Relaxed surfaces of MgLu2Se4 (R-3m)

Miller indices refer to the conventional cell with roughly a = 4.0 Å, c = 38.2 Å. A slab's termination, or an adsorbate's site, needn't be the most stable one. Unless it was free, the lattice is the bulk crystal's, which may come from another functional.

A (0001) slab (2 Lu, 1 Mg and 4 Se atoms), relaxed in r2SCAN:
7
Lattice="3.9915 0 0 -1.9957 3.4567 0 0 0 24.8117" pbc="T T F"
Se 0 0 7.622
Lu 0 2.304 8.99
Se 1.996 1.152 10.872
Mg 0 0 12.406
Se 0 2.304 13.94
Lu 1.996 1.152 15.822
Se 0 0 17.189

A (0001) slab (4 Lu, 2 Mg and 8 Se atoms), relaxed in r2SCAN with the first 8 atoms held:
14
Lattice="3.9915 0 0 -1.9957 3.4567 0 0 0 37.8295" pbc="T T F"
Mg 0 0 12.406
Se 0 2.304 13.941
Lu 1.996 1.152 15.822
Se 0 0 17.192
Se 0 2.304 20.638
Lu 1.996 1.152 22.008
Se 0 0 23.888
Mg 0 2.304 25.424
Se 0 0 7.622
Lu 0 2.304 8.99
Se 1.996 1.152 10.872
Se 1.996 1.152 26.957
Lu 0 0 28.84
Se 0 2.304 30.207
